Relaxed structures: P-3m1 ZrSe2(0001) on P3221 SiO2(01-11)

8 cells of ZrSe2(0001) on 3 of SiO2(01-11), with [5-1-40] along [10-1-1]; the film is strained by +4.0% and −3.7% in the plane and +0.4% along its normal. The learned potential PET-MAD placed the film on the substrate, for up to three pairs of terminations. DFT then relaxed up to 6 Å on each side of the interface, with the rest of the substrate held and the rest of the film rigid, and the same atoms of each slab alone.

The interface (108 O, 64 Se, 54 Si and 32 Zr atoms), relaxed in r2SCAN+rVV10:
258
Lattice="7.311 6.8404 0 -7.311 6.8404 0 0 0 56" pbc="T T F"
O -1.329 5.478 6.873
O 3.545 5.478 6.873
O 1.108 12.318 6.873
O -3.066 3.472 7.673
O 1.808 3.472 7.673
O -0.629 10.313 7.673
Si -2.143 4.816 7.988
Si 2.731 4.816 7.988
Si 0.294 11.656 7.988
O -0.113 1.616 8.138
O -2.55 8.456 8.138
O 2.324 8.456 8.138
Si 1.31 2.265 8.558
Si -1.127 9.106 8.558
Si 3.747 9.106 8.558
O -5.008 7.83 8.686
O -0.134 7.83 8.686
O 4.74 7.83 8.686
O -3.228 5.864 8.777
O 1.646 5.864 8.777
Si -3.504 7.403 8.843
Si 1.37 7.403 8.843
Si 6.244 7.403 8.843
O -0.791 12.705 8.777
O -1.294 4.306 9.345
O 3.58 4.306 9.345
O 1.143 11.146 9.345
O 1.1 2.708 10.118
O -1.337 9.549 10.118
O 3.537 9.549 10.118
O -0.722 0.84 10.789
O -3.159 7.68 10.789
O 1.715 7.68 10.789
Si -1.28 4.703 10.877
Si 3.594 4.703 10.877
Si 1.157 11.543 10.877
O -5.162 5.973 11.16
O -0.288 5.973 11.16
O 4.586 5.973 11.16
Si 0.173 2.236 11.311
Si -2.264 9.077 11.311
Si 2.61 9.077 11.311
O -2.695 5.136 11.512
O 2.179 5.136 11.512
O -0.258 11.976 11.512
O -0.857 3.386 11.74
Si -3.714 6.329 11.731
Si 1.16 6.329 11.731
Si 6.034 6.329 11.731
O -3.294 10.226 11.74
O 1.58 10.226 11.74
O 1.107 1.922 12.566
O -1.33 8.762 12.566
O 3.544 8.762 12.566
O -3.767 6.646 13.307
O 1.107 6.646 13.307
O 5.981 6.646 13.307
Si 1.132 2.183 14.162
Si -1.305 9.024 14.162
Si 3.569 9.024 14.162
O -0.762 5.115 14.31
O 4.112 5.115 14.31
O 1.675 11.955 14.31
O -2.782 3.445 14.482
O 2.092 3.444 14.482
O -0.345 10.285 14.482
Si -4.701 6.402 14.597
Si 0.173 6.402 14.597
Si 5.047 6.402 14.597
O -0.345 2.519 14.712
O -2.782 9.36 14.712
O 2.092 9.36 14.712
O -5.636 7.689 14.884
O -0.762 7.689 14.884
O 4.112 7.689 14.884
Si -1.305 3.78 15.033
Si 3.569 3.78 15.033
Si 1.132 10.621 15.033
O -3.767 6.158 15.888
O 1.107 6.158 15.888
O 5.981 6.158 15.888
O -1.33 4.042 16.628
O 3.544 4.042 16.628
O 1.107 10.882 16.628
Si -3.742 6.419 17.483
Si 1.132 6.419 17.483
Si 6.006 6.419 17.483
O 1.675 2.51 17.632
O -0.762 9.351 17.632
O 4.112 9.351 17.632
O -0.345 0.84 17.804
O -2.782 7.68 17.804
O 2.092 7.68 17.804
Si -2.264 3.797 17.919
Si 2.61 3.797 17.919
Si 0.173 10.638 17.919
O -5.219 6.755 18.034
O -0.345 6.755 18.034
O 4.529 6.755 18.034
O -3.199 5.085 18.206
O 1.675 5.085 18.206
O -0.762 11.925 18.206
Si 1.132 1.176 18.354
Si -1.305 8.016 18.354
Si 3.569 8.016 18.354
O -1.33 3.553 19.209
O 3.544 3.553 19.209
O 1.107 10.393 19.209
O 1.107 1.437 19.95
O -1.33 8.277 19.95
O 3.544 8.277 19.95
Si -1.286 3.843 20.805
Si 3.579 3.804 20.813
Si 1.118 10.678 20.8
O -3.209 6.747 20.889
O -5.223 5.097 21.035
O 6.494 6.768 20.958
O -0.311 5.096 21.137
O 1.76 6.751 21.077
Si 0.151 1.196 21.231
O 4.522 5.073 21.155
Si -2.266 8.007 21.232
O 2.091 4.124 21.331
O -2.779 4.165 21.305
Si 2.645 8.09 21.286
O -0.347 11.025 21.373
O -0.744 2.507 21.53
O -3.179 9.309 21.533
O 1.65 9.342 21.521
Si -3.759 5.416 21.629
Si 1.17 5.394 21.726
Si -1.318 12.273 21.719
O -6.234 7.731 22.504
O -1.314 7.711 22.5
O 3.594 8.032 22.595
O -3.817 5.651 23.192
O 1.183 5.572 23.325
O 5.962 5.693 23.321
Si 1.189 1.164 24.087
O 4.059 4.119 24.124
Si -1.23 8.005 24.084
Si 3.587 8.135 24.215
O 2.109 2.483 24.302
O -0.332 9.338 24.329
O -0.722 4.15 24.41
O 1.608 11.134 24.485
Si 4.955 5.406 24.564
O -2.72 8.36 24.623
O -0.262 1.52 24.718
Si -4.5 5.448 24.664
Si 0.306 5.392 24.672
O 4.638 9.25 24.741
O 3.966 6.673 24.765
O -5.455 6.778 24.824
O -0.563 6.758 24.844
O 2.122 8.565 24.768
Si -3.723 9.604 24.833
Si 1.057 9.756 25.024
Si -1.168 2.792 25.129
O -3.45 5.162 25.754
O 1.225 5.05 25.942
O -1.663 11.856 25.954
Se -3.824 9.858 27.124
Se 0.226 10.009 27.317
Se -0.5 3.139 27.41
Se 1.799 7.327 27.505
Se 5.256 7.342 27.533
Se -2.007 6.638 27.622
Se -5.659 6.637 27.685
Se 3.499 10.223 27.788
Zr 1.551 4.786 27.926
Zr -1.862 11.614 27.947
Zr -0.183 7.856 29.127
Zr -0.115 1 29.234
Zr -3.795 7.793 29.172
Zr -2.011 4.527 29.284
Zr 1.694 11.338 29.3
Zr 3.507 7.983 29.454
Se 3.509 5.372 29.788
Se 1.719 2.54 30.225
Se -1.996 9.391 30.184
Se 0.179 5.554 30.322
Se -0.474 12.372 30.388
Se -1.879 2.321 30.838
Se -3.808 5.709 30.834
Se 1.543 9.126 30.823
Se -0.15 3.496 33.688
Se 3.506 3.496 33.688
Se -5.633 6.916 33.688
Se -1.978 6.916 33.688
Se 1.678 6.916 33.688
Se 5.333 6.916 33.688
Se -0.15 10.336 33.688
Se 3.506 10.336 33.688
Zr -0.148 1.237 35.256
Zr -1.976 4.657 35.256
Zr 1.679 4.657 35.256
Zr -3.804 8.077 35.256
Zr -0.148 8.077 35.256
Zr 3.507 8.077 35.256
Zr -1.976 11.498 35.256
Zr 1.679 11.498 35.256
Se -1.978 2.407 36.821
Se 1.678 2.407 36.821
Se -3.806 5.827 36.821
Se -0.15 5.827 36.821
Se 3.505 5.827 36.821
Se -1.978 9.247 36.821
Se 1.678 9.247 36.821
Se -0.15 12.668 36.821
Se -0.15 3.496 39.906
Se 3.506 3.496 39.906
Se -5.633 6.916 39.906
Se -1.978 6.916 39.906
Se 1.678 6.916 39.906
Se 5.333 6.916 39.906
Se -0.15 10.336 39.906
Se 3.506 10.336 39.906
Zr -0.148 1.237 41.474
Zr -1.976 4.657 41.474
Zr 1.679 4.657 41.474
Zr -3.804 8.077 41.474
Zr -0.148 8.077 41.474
Zr 3.507 8.077 41.474
Zr -1.976 11.498 41.474
Zr 1.679 11.498 41.474
Se -1.978 2.407 43.039
Se 1.678 2.407 43.039
Se -3.806 5.827 43.039
Se -0.15 5.827 43.039
Se 3.505 5.827 43.039
Se -1.978 9.247 43.039
Se 1.678 9.247 43.039
Se -0.15 12.668 43.039
Se -0.154 3.562 46.064
Se 3.502 3.562 46.064
Se -5.637 6.982 46.064
Se -1.982 6.982 46.064
Se 1.674 6.982 46.064
Se 5.329 6.982 46.064
Se -0.154 10.402 46.064
Se 3.502 10.402 46.064
Zr -0.156 1.322 47.619
Zr -1.984 4.742 47.619
Zr 1.672 4.742 47.619
Zr -3.812 8.162 47.619
Zr -0.156 8.162 47.619
Zr 3.499 8.162 47.619
Zr -1.984 11.582 47.619
Zr 1.672 11.582 47.619
Se -1.98 2.494 49.178
Se 1.676 2.494 49.178
Se -3.808 5.915 49.178
Se -0.152 5.915 49.178
Se 3.503 5.915 49.178
Se -1.98 9.335 49.178
Se 1.676 9.335 49.178
Se -0.152 12.755 49.178

The strained slab of P-3m1 ZrSe2(0001) alone (64 Se and 32 Zr atoms), relaxed in r2SCAN+rVV10:
96
Lattice="7.311 6.8404 0 -7.311 6.8404 0 0 0 35.84" pbc="T T F"
Se -0.169 3.389 7.112
Se 3.486 3.389 7.112
Se -5.652 6.809 7.112
Se -1.997 6.809 7.112
Se 1.659 6.809 7.112
Se 5.314 6.809 7.112
Se -0.169 10.229 7.112
Se 3.486 10.229 7.112
Zr -0.169 1.142 8.672
Zr -1.997 4.563 8.672
Zr 1.659 4.563 8.672
Zr -3.824 7.983 8.672
Zr -0.169 7.983 8.672
Zr 3.487 7.983 8.672
Zr -1.997 11.403 8.672
Zr 1.659 11.403 8.672
Se -1.996 2.32 10.229
Se 1.66 2.32 10.229
Se -3.824 5.74 10.229
Se -0.168 5.74 10.229
Se 3.487 5.74 10.229
Se -1.996 9.161 10.229
Se 1.66 9.161 10.229
Se -0.168 12.581 10.229
Se -0.162 3.504 13.237
Se 3.493 3.504 13.237
Se -5.646 6.924 13.237
Se -1.99 6.924 13.237
Se 1.666 6.924 13.237
Se 5.321 6.924 13.237
Se -0.162 10.345 13.237
Se 3.493 10.345 13.237
Zr -0.161 1.246 14.805
Zr -1.988 4.666 14.805
Zr 1.667 4.666 14.805
Zr -3.816 8.086 14.805
Zr -0.161 8.086 14.805
Zr 3.495 8.086 14.805
Zr -1.988 11.506 14.805
Zr 1.667 11.506 14.805
Se -1.99 2.415 16.37
Se 1.665 2.415 16.37
Se -3.818 5.836 16.37
Se -0.162 5.836 16.37
Se 3.493 5.836 16.37
Se -1.99 9.256 16.37
Se 1.665 9.256 16.37
Se -0.162 12.676 16.37
Se -0.162 3.504 19.455
Se 3.493 3.504 19.455
Se -5.646 6.924 19.455
Se -1.99 6.924 19.455
Se 1.666 6.924 19.455
Se 5.321 6.924 19.455
Se -0.162 10.345 19.455
Se 3.493 10.345 19.455
Zr -0.161 1.246 21.023
Zr -1.988 4.666 21.023
Zr 1.667 4.666 21.023
Zr -3.816 8.086 21.023
Zr -0.161 8.086 21.023
Zr 3.495 8.086 21.023
Zr -1.988 11.506 21.023
Zr 1.667 11.506 21.023
Se -1.99 2.415 22.588
Se 1.665 2.415 22.588
Se -3.818 5.836 22.588
Se -0.162 5.836 22.588
Se 3.493 5.836 22.588
Se -1.99 9.256 22.588
Se 1.665 9.256 22.588
Se -0.162 12.676 22.588
Se -0.166 3.571 25.614
Se 3.489 3.571 25.614
Se -5.649 6.991 25.614
Se -1.994 6.991 25.614
Se 1.662 6.991 25.614
Se 5.317 6.991 25.614
Se -0.166 10.411 25.614
Se 3.489 10.411 25.614
Zr -0.168 1.33 27.169
Zr -1.996 4.75 27.169
Zr 1.659 4.75 27.169
Zr -3.824 8.171 27.169
Zr -0.168 8.171 27.169
Zr 3.487 8.171 27.169
Zr -1.996 11.591 27.169
Zr 1.659 11.591 27.169
Se -1.992 2.503 28.728
Se 1.663 2.503 28.728
Se -3.82 5.923 28.728
Se -0.164 5.923 28.728
Se 3.491 5.923 28.728
Se -1.992 9.343 28.728
Se 1.663 9.343 28.728
Se -0.164 12.764 28.728
